Mg3PBrI2 (Pm)

This crystal was modelled from Cd3PClI2 (Pm; itself a constructed crystal) by replacing Cl by Br, then replacing Cd by Mg.

Method
Our DFT code relaxed the cell in r2SCAN, with our DFT code's soft PAW datasets, plane waves to 500 eV, Gaussian smearing of 0.02 eV. That geometry also served for the hybrid HSE06 (VASP). A copy was also relaxed with PBEsol (our DFT code).

Computing times, on virtual CPUs of a shared AMD EPYC server
Method | k-points | One run
r2SCAN (our DFT code) | 4×6×4 | 71 s on 1 CPU
PBEsol (our DFT code) | 4×6×4 | 37 s on 1 CPU
r2SCAN+SOC (our DFT code) | 4×6×4 | 65 s on 2 CPUs
rMGGAC (VASP) | 4×6×4 | not given
HISS+SOC (our DFT code) | 2×3×2 | 2.3 min on 2 CPUs
HSE06 (VASP) | 2×3×2 | not given
HSE06+BSE (VASP) | 4×7×4 | not given
One run is the wall time to compute the 7-atom cell from scratch, at fixed geometry with those k-points, plus any analysis of its bands, orbitals and charges, which differs between methods. The time of a method with +BSE in its name includes its semilocal bands and screening, but not the run whose gap it borrows.

Spin-orbit coupling is left out of the properties listed below, though the crystal holds I. The formation energy's elemental references include the Br2 molecule, the I2 molecule and orthorhombic P.

Structure
data_Mg3PBrI2
_symmetry_space_group_name_H-M 'Pm'
_symmetry_Int_Tables_number 6
_cell_length_a 6.99
_cell_length_b 4.327
_cell_length_c 7.661
_cell_angle_alpha 90
_cell_angle_beta 90.76
_cell_angle_gamma 90
loop_
_atom_site_label
_atom_site_fract_x
_atom_site_fract_y
_atom_site_fract_z
P1 0.8804 0 0.7119
Br1 0.3755 0.5 0.5774
Mg1 0.9946 0 0.0133
Mg2 0.5318 0 0.7287
Mg3 0.9877 0.5 0.5985
I1 0.3861 0 0.0623
I2 0.8771 0.5 0.2278

Properties
Property | Method and value
Band gap (eV) | r2SCAN gives 2.79, HSE06 gives 3.08, PBEsol gives 2.12
Formation energy (eV/atom) | r2SCAN gives −1.186, PBEsol gives −1.019
Volume per atom (Å³) | r2SCAN gives 33.10, PBEsol gives 32.42
Mean static permittivity | r2SCAN gives 6.4, PBEsol gives 7.0
Bulk modulus (GPa) | PBEsol gives 18

In r2SCAN the gap is direct; the valence edge is mainly P p. Excitons were added by the Bethe-Salpeter equation (HSE06+BSE, in VASP), on r2SCAN bands moved rigidly to the gap of HSE06. The equation's k-mesh and limited bands can put its refractive index 5% off, or 10% near the absorption edge. HSE06's gap is often 1 to 3 eV too narrow in a wide-gap crystal, and about 1 eV in a thin film, which puts the excitons too low by as much, and an index up to 15% too high. In HSE06+BSE, the mean refractive index at 589 nm is 2.36.

Stability
At 0 K, r2SCAN finds no imaginary vibration at the zone centre.